Relaxed surfaces of FeCo (Pm-3m)

Miller indices refer to the conventional cell with roughly a = 2.8 Å. A slab's termination, or an adsorbate's site, needn't be the most stable one. Unless it was free, the lattice is the bulk crystal's, which may come from another functional.

A (110) slab with CH3 added as an adsorbate (CCo20Fe20H3, net moment 91.4 μB), relaxed in RPBE with the first 24 atoms held:
44
Lattice="5.7479 4.0644 0 -5.7479 4.0644 0 0 0 22.2688" pbc="T T F"
Fe 0 0 5.801
Fe -2.874 4.064 5.801
Fe 0 4.064 5.801
Fe 2.874 4.064 5.801
Co -1.437 2.032 5.934
Co 1.437 2.032 5.934
Co -1.437 6.097 5.934
Co 1.437 6.097 5.934
Fe -2.874 2.032 7.844
Fe 0 2.032 7.844
Fe 2.874 2.032 7.844
Fe 0 6.097 7.844
Co -4.311 4.064 7.851
Co -1.437 4.064 7.851
Co 1.437 4.064 7.851
Co 4.311 4.064 7.851
Fe 0 0 9.884
Co -1.437 2.032 9.884
Co 1.437 2.032 9.884
Fe -2.874 4.064 9.884
Fe 0 4.064 9.884
Fe 2.874 4.064 9.884
Co -1.437 6.097 9.884
Co 1.437 6.097 9.884
Fe -2.866 2.034 11.932
Fe 0 2.028 11.912
Fe 2.866 2.034 11.932
Co -4.31 4.071 11.921
Co -1.438 4.055 11.916
Co 1.438 4.055 11.916
Co 4.31 4.071 11.921
Fe 0 6.107 11.922
Co -1.447 6.104 13.827
Co 1.447 6.104 13.827
Co -1.388 2.031 13.884
Co 1.388 2.031 13.884
Fe -2.846 4.047 13.94
Fe 2.846 4.047 13.94
Fe 0 4.136 13.935
Fe 0 8.099 13.99
C 0 1.417 15.574
H -0.887 1.994 15.933
H 0.887 1.994 15.933
H 0 0.467 16.152

A (110) slab with CH3 added as an adsorbate (CCo20Fe20H3, net moment 91.2 μB), relaxed in RPBE with the first 24 atoms held:
44
Lattice="5.7479 4.0644 0 -5.7479 4.0644 0 0 0 22.2688" pbc="T T F"
Fe 0 0 5.801
Fe -2.874 4.064 5.801
Fe 0 4.064 5.801
Fe 2.874 4.064 5.801
Co -1.437 2.032 5.934
Co 1.437 2.032 5.934
Co -1.437 6.097 5.934
Co 1.437 6.097 5.934
Fe -2.874 2.032 7.844
Fe 0 2.032 7.844
Fe 2.874 2.032 7.844
Fe 0 6.097 7.844
Co -4.311 4.064 7.851
Co -1.437 4.064 7.851
Co 1.437 4.064 7.851
Co 4.311 4.064 7.851
Fe 0 0 9.884
Co -1.437 2.032 9.884
Co 1.437 2.032 9.884
Fe -2.874 4.064 9.884
Fe 0 4.064 9.884
Fe 2.874 4.064 9.884
Co -1.437 6.097 9.884
Co 1.437 6.097 9.884
Fe -2.874 2.033 11.915
Fe 0.003 2.031 11.929
Fe 2.871 2.031 11.929
Co 1.437 4.049 11.92
Co -4.311 4.067 11.918
Co -1.449 4.062 11.919
Co 4.323 4.062 11.919
Fe 0 6.097 11.915
Co -1.462 2.04 13.82
Co -1.412 6.104 13.82
Co 1.437 6.059 13.808
Co 1.437 2.034 13.89
Fe -0.016 4.062 13.948
Fe 2.89 4.062 13.948
Fe 0.003 0.003 13.996
Fe -2.877 4.068 13.996
C -4.311 4.804 15.637
H 1.437 1.741 16.108
H -5.193 4.272 16.063
H -3.429 4.272 16.063
